Relaxed surfaces of ErSiO (R-3m)

Miller indices refer to the conventional cell with roughly a = 3.8 Å, c = 24.8 Å. A slab's termination, or an adsorbate's site, needn't be the most stable one. Unless it was free, the lattice is the bulk crystal's, which may come from another functional.

A (0001) slab (4 Er, 4 O and 4 Si atoms), relaxed in r2SCAN:
12
Lattice="3.7458 0 0 -1.8729 3.244 0 0 0 29.9976" pbc="T T F"
O 0 0 7.67
Er 1.873 1.081 8.215
Si 0 2.163 10.404
Si 1.873 1.081 11.38
Er 0 2.163 13.596
O 0 0 14.132
O 0 2.163 15.866
Er 0 0 16.401
Si 1.873 1.081 18.618
Si 0 0 19.594
Er 1.873 1.081 21.783
O 0 2.163 22.327

A (01-12) slab (10 Er, 10 O and 10 Si atoms), relaxed in r2SCAN:
30
Lattice="3.7458 0 0 0 8.5039 0 0 0 29.3153" pbc="T T F"
Si 1.873 7.749 7.629
O 0 3.235 7.809
Er 0 5.358 8.336
Er 1.873 2.419 8.505
Si 0 8.342 8.913
O 1.873 4.626 9.213
O 1.873 2.313 10.741
Si 0 6.994 10.884
Er 1.873 4.522 11.385
Er 0 1.526 11.655
Si 1.873 7.607 12.178
O 0 3.719 12.265
O 0 1.494 13.898
Si 1.873 6.107 14.017
Er 0 3.678 14.5
Er 1.873 0.701 14.815
Si 0 6.776 15.299
O 1.873 2.885 15.417
O 1.873 0.66 17.05
Si 0 5.276 17.137
Er 1.873 2.853 17.66
Er 0 8.361 17.931
Si 1.873 5.889 18.431
O 0 2.066 18.574
O 0 8.257 20.103
Si 1.873 4.541 20.402
Er 0 1.96 20.81
Er 1.873 7.525 20.979
O 1.873 1.144 21.506
Si 0 5.134 21.687

A (01-15) slab (20 Er, 20 O and 20 Si atoms), relaxed in r2SCAN:
60
Lattice="7.4917 0 0 1.8729 9.8423 0 0 0 27.9772" pbc="T T F"
O 3.765 2.776 7.826
O 7.473 2.784 7.805
Si 2.593 9.015 7.908
Si 4.899 9.011 7.902
Er 5.62 1.792 8.247
Er 1.872 1.835 8.299
Er 3.753 4.583 9.033
Er 7.483 4.592 8.991
Si 1.923 7.047 9.02
Si 5.569 7.045 9.024
O 5.629 3.589 9.593
O 1.862 3.655 9.616
O 5.618 0.913 10.258
O 1.873 1.039 10.413
Si 7.492 7.33 10.478
Si 3.745 7.237 10.557
Er 1.894 9.738 10.918
Er 5.596 9.739 10.917
Er 5.617 2.817 11.635
Er 1.873 2.843 11.663
Si 3.751 5.287 11.91
Si 7.486 5.335 11.859
O 3.772 1.768 12.221
O 7.465 1.776 12.216
O 1.877 8.997 13.015
O 5.615 8.997 13.018
Si 1.871 5.502 13.313
Si 5.621 5.502 13.321
Er 3.749 7.953 13.624
Er 7.489 7.96 13.617
Er 3.748 1.037 14.312
Er 7.489 1.044 14.306
Si 1.875 3.494 14.616
Si 5.617 3.494 14.609
O 1.869 0 14.915
O 5.623 0 14.912
O 3.772 7.221 15.714
O 7.466 7.228 15.709
Si 7.486 3.71 16.02
Si 3.752 3.661 16.071
Er 1.873 6.154 16.267
Er 5.62 6.18 16.295
Er 3.724 9.101 17.012
Er 7.514 9.1 17.013
Si 7.492 1.76 17.372
Si 3.745 1.667 17.452
O 1.873 7.957 17.517
O 5.619 8.083 17.672
O 1.884 5.341 18.314
O 5.608 5.408 18.336
Si 1.823 1.95 18.91
Si 5.669 1.951 18.906
Er 3.755 4.404 18.939
Er 7.484 4.413 18.896
Er 1.874 7.162 19.63
Er 5.617 7.204 19.682
Si 3.026 9.824 20.021
Si 8.212 9.828 20.028
O 3.764 6.212 20.125
O 7.473 6.22 20.103
